Relaxed surfaces of InZn3Y4 (Im-3m)

Miller indices refer to the conventional cell with roughly a = 7.2 Å. A slab's termination, or an adsorbate's site, needn't be the most stable one. Unless it was free, the lattice is the bulk crystal's, which may come from another functional.

A (110) slab with Y6Zn6 beyond the crystal's formula (1 In, 10 Y and 9 Zn atoms), relaxed in r2SCAN:
20
Lattice="6.2752 0 0 -2.0917 5.9164 0 0 0 25.5474" pbc="T T F"
Zn 0 0 7.784
Y 3.138 0 7.784
Y -1.046 2.958 7.784
Zn 2.092 2.958 7.826
Y 1.019 1.441 10.191
Zn 4.171 1.488 10.199
Zn 0.012 4.429 10.199
Y 3.165 4.476 10.191
Zn 0 0 12.774
Y 3.138 0 12.774
Y -1.046 2.958 12.774
In 2.092 2.958 12.774
Zn 4.171 1.488 15.348
Zn 0.012 4.429 15.348
Y 1.019 1.441 15.356
Y 3.165 4.476 15.356
Zn 2.092 2.958 17.722
Zn 0 0 17.764
Y 3.138 0 17.763
Y -1.046 2.958 17.763

A (110) slab with Y4Zn4 beyond the crystal's formula (4 In, 20 Y and 16 Zn atoms), relaxed in r2SCAN:
40
Lattice="7.246 0 0 0 10.2474 0 0 0 25.5474" pbc="T T F"
In 3.623 5.124 7.418
Zn 0 0 7.79
Y 1.799 2.517 7.77
Y 5.447 2.517 7.77
Zn 0 5.124 7.826
Y 1.799 7.73 7.77
Y 5.447 7.73 7.77
Zn 3.623 0 7.862
Y 1.759 0 10.212
Y 5.487 0 10.212
Zn 3.623 2.521 10.224
Zn 0 2.578 10.22
Y 1.852 5.124 10.207
Y 5.394 5.124 10.207
Zn 0 7.669 10.22
Zn 3.623 7.727 10.224
Zn 0 0 12.774
In 3.623 0 12.774
Y 1.815 2.57 12.774
Y 5.431 2.57 12.774
In 0 5.124 12.774
Zn 3.623 5.124 12.774
Y 1.815 7.677 12.774
Y 5.431 7.677 12.774
Y 1.759 0 15.336
Y 5.487 0 15.336
Zn 3.623 2.521 15.324
Zn 0 2.578 15.327
Y 1.852 5.124 15.341
Y 5.394 5.124 15.341
Zn 0 7.669 15.327
Zn 3.623 7.727 15.324
Zn 3.623 0 17.685
Zn 0 5.124 17.722
Zn 0 0 17.758
Y 1.799 2.517 17.777
Y 5.447 2.517 17.777
Y 1.799 7.73 17.777
Y 5.447 7.73 17.777
In 3.623 5.124 18.129

A (110) slab with InY2Zn beyond the crystal's formula (3 In, 10 Y and 7 Zn atoms), relaxed in r2SCAN:
20
Lattice="6.2752 0 0 -2.0917 5.9164 0 0 0 25.5474" pbc="T T F"
In 0 0 7.369
Y 3.138 0 7.759
Y -1.046 2.958 7.759
Zn 2.092 2.958 7.874
Y 1.016 1.437 10.213
Zn 4.134 1.514 10.245
Zn 0.049 4.402 10.245
Y 3.167 4.479 10.213
Zn 0 0 12.774
Y 3.138 0 12.774
Y -1.046 2.958 12.774
In 2.092 2.958 12.774
Y 1.016 1.437 15.334
Zn 4.134 1.514 15.302
Zn 0.049 4.402 15.302
Y 3.167 4.479 15.334
Zn 2.092 2.958 17.674
Y 3.138 0 17.789
Y -1.046 2.958 17.789
In 0 0 18.179

A (110) slab with In4Y4 beyond the crystal's formula (8 In, 20 Y and 12 Zn atoms), relaxed in r2SCAN:
40
Lattice="7.246 0 0 0 10.2474 0 0 0 25.5474" pbc="T T F"
In 0 0 7.329
In 3.623 5.124 7.41
In 3.623 0 7.596
Y 1.779 2.601 7.727
Y 5.467 2.601 7.727
Y 1.779 7.647 7.727
Y 5.467 7.647 7.727
Zn 0 5.124 7.91
Y 1.738 0 10.249
Y 5.508 0 10.249
Zn 3.623 2.519 10.242
Zn 0 2.636 10.247
Y 1.864 5.124 10.231
Y 5.382 5.124 10.231
Zn 0 7.612 10.247
Zn 3.623 7.728 10.242
Zn 0 0 12.774
In 3.623 0 12.774
Y 1.811 2.561 12.774
Y 5.435 2.561 12.774
In 0 5.124 12.774
Zn 3.623 5.124 12.774
Y 1.811 7.687 12.774
Y 5.435 7.687 12.774
Y 1.738 0 15.299
Y 5.508 0 15.299
Zn 3.623 2.519 15.306
Zn 0 2.636 15.301
Y 1.864 5.124 15.317
Y 5.382 5.124 15.317
Zn 0 7.612 15.301
Zn 3.623 7.728 15.306
Zn 0 5.124 17.637
Y 1.779 2.601 17.82
Y 5.467 2.601 17.82
Y 1.779 7.647 17.82
Y 5.467 7.647 17.82
In 3.623 0 17.952
In 3.623 5.124 18.137
In 0 0 18.218

A (110) slab with In4Y4 beyond the crystal's formula (8 In, 20 Y and 12 Zn atoms), relaxed in r2SCAN:
40
Lattice="7.246 0 0 0 10.2474 0 0 0 25.5474" pbc="T T F"
In 0 7.689 7.437
In 3.623 7.682 7.437
Y 1.77 0.117 7.558
Y 5.476 0.117 7.558
Y 1.853 5.007 7.558
Y 5.393 5.007 7.558
Zn 3.623 2.544 7.875
Zn 0 2.579 7.875
Zn 0 0.026 10.16
In 3.623 0.019 10.153
In 0 5.105 10.153
Zn 3.623 5.098 10.16
Y 1.812 2.562 10.31
Y 5.435 2.562 10.31
Y 1.812 7.686 10.27
Y 5.435 7.686 10.27
Y 1.812 0 12.774
Y 5.435 0 12.774
Zn 0 2.567 12.793
Zn 3.623 2.556 12.793
Y 1.812 5.124 12.774
Y 5.435 5.124 12.774
Zn 0 7.691 12.755
Zn 3.623 7.68 12.755
Y 1.812 7.686 15.237
Y 5.435 7.686 15.237
Y 1.812 2.562 15.277
Y 5.435 2.562 15.277
Zn 0 5.15 15.388
In 3.623 5.142 15.394
In 0 10.229 15.394
Zn 3.623 10.221 15.388
Zn 0 7.703 17.673
Zn 3.623 7.668 17.673
Y 1.77 5.241 17.989
Y 5.476 5.241 17.989
Y 1.853 10.13 17.989
Y 5.393 10.13 17.989
In 0 2.566 18.11
In 3.623 2.558 18.11

A (110) slab with In4Y6Zn2 beyond the crystal's formula (5 In, 10 Y and 5 Zn atoms), relaxed in r2SCAN:
20
Lattice="6.2752 0 0 -2.0917 5.9164 0 0 0 25.5474" pbc="T T F"
In 0 0 7.427
In 2.092 2.958 7.575
Y 3.138 0 7.686
Y -1.046 2.958 7.686
Zn 4.156 1.498 10.247
Zn 0.027 4.418 10.247
Y 1.011 1.429 10.259
Y 3.173 4.487 10.259
Zn 0 0 12.774
Y 3.138 0 12.774
Y -1.046 2.958 12.774
In 2.092 2.958 12.774
Y 1.011 1.429 15.288
Zn 4.156 1.498 15.3
Zn 0.027 4.418 15.3
Y 3.173 4.487 15.288
Y 3.138 0 17.862
Y -1.046 2.958 17.862
In 2.092 2.958 17.972
In 0 0 18.12

A (110) slab with In7Y8Zn beyond the crystal's formula (10 In, 20 Y and 10 Zn atoms), relaxed in r2SCAN:
40
Lattice="7.246 0 0 0 10.2474 0 0 0 25.5474" pbc="T T F"
In 3.623 2.691 7.422
Y 1.8 0.071 7.537
Y 5.446 0.071 7.537
In 0 2.71 7.524
Y 1.878 5.295 7.545
Y 5.368 5.295 7.545
In 0 7.806 7.515
Zn 3.623 7.826 7.87
Zn 0 0.006 10.196
In 0 5.092 10.16
Zn 3.623 5.162 10.171
In 3.623 10.199 10.151
Y 1.834 2.559 10.294
Y 5.412 2.559 10.294
Y 1.811 7.679 10.303
Y 5.435 7.679 10.303
Y 1.812 0 12.774
Y 5.435 0 12.774
Zn 0 2.564 12.753
Zn 3.623 2.563 12.785
Y 1.812 5.124 12.774
Y 5.435 5.124 12.774
Zn 0 7.684 12.762
Zn 3.623 7.684 12.795
Y 1.812 2.568 15.245
Y 5.434 2.568 15.245
Y 1.789 7.688 15.254
Y 5.457 7.688 15.254
In 0 0.049 15.397
Zn 0 5.086 15.377
In 3.623 5.155 15.387
Zn 3.623 10.241 15.352
Zn 0 2.421 17.678
In 3.623 2.441 18.032
Y 1.745 4.952 18.003
Y 5.501 4.952 18.003
In 3.623 7.538 18.024
Y 1.823 10.176 18.01
Y 5.423 10.176 18.01
In 0 7.557 18.125

A (110) slab with In2Y6 beyond the crystal's formula (6 In, 22 Y and 12 Zn atoms), relaxed in r2SCAN:
40
Lattice="6.2752 0 0 -2.0917 11.8327 0 0 0 25.5474" pbc="T T F"
Y 4.183 2.958 6.761
In 5.883 0.16 7.348
In 2.484 5.756 7.348
Y 3.138 8.875 7.705
Y -0.707 6.023 7.76
Y 0.707 11.727 7.76
Y 1.046 2.958 7.956
Zn 0 8.875 8.081
Y 5.114 1.472 10.13
Y 3.253 4.444 10.13
Zn 4.396 7.439 10.161
Zn 1.879 10.31 10.161
Zn 2.055 1.462 10.321
Zn 0.036 4.455 10.321
Y 1.251 7.308 10.272
Y -1.251 10.441 10.272
Zn 0.004 0.107 12.774
Y 1.046 2.958 12.774
In 4.183 2.958 12.774
Zn 2.088 5.809 12.774
Y 5.184 5.946 12.774
In 0 8.875 12.774
Y 3.138 8.875 12.774
Y 1.091 11.803 12.774
Zn 2.055 1.462 15.226
Zn 0.036 4.455 15.226
Y 1.251 7.308 15.275
Y -1.251 10.441 15.275
Y 5.114 1.472 15.417
Y 3.253 4.444 15.417
Zn 4.396 7.439 15.387
Zn 1.879 10.31 15.387
Zn 0 8.875 17.467
Y 1.046 2.958 17.592
Y -0.707 6.023 17.788
Y 3.138 8.875 17.843
Y 0.707 11.727 17.788
In 5.883 0.16 18.2
In 2.484 5.756 18.2
Y 4.183 2.958 18.787

A (110) slab with Y4 beyond the crystal's formula (4 In, 20 Y and 12 Zn atoms), relaxed in r2SCAN:
36
Lattice="7.246 0 0 0 10.2474 0 0 0 25.5474" pbc="T T F"
Y 1.77 0.37 7.677
Y 5.476 0.37 7.677
Y 1.853 4.753 7.677
Y 5.393 4.753 7.677
Zn 3.623 2.547 8.133
Zn 0 2.577 8.133
Y 1.812 7.686 9.999
Y 5.435 7.686 9.999
Zn 3.623 5.132 10.125
In 0 5.155 10.136
Zn 0 10.24 10.125
In 3.623 10.216 10.136
Y 1.812 2.562 10.56
Y 5.435 2.562 10.56
Zn 0 7.668 12.479
Zn 3.623 7.703 12.479
Y 1.812 0 12.774
Y 5.435 0 12.774
Y 1.812 5.124 12.774
Y 5.435 5.124 12.774
Zn 0 2.544 13.068
Zn 3.623 2.58 13.068
Y 1.812 7.686 14.988
Y 5.435 7.686 14.988
In 0 0.031 15.412
Zn 3.623 0.008 15.422
Zn 0 5.116 15.422
In 3.623 5.093 15.412
Y 1.812 2.562 15.548
Y 5.435 2.562 15.548
Zn 0 7.7 17.414
Zn 3.623 7.671 17.414
Y 1.77 5.494 17.871
Y 5.476 5.494 17.871
Y 1.853 9.877 17.871
Y 5.393 9.877 17.871
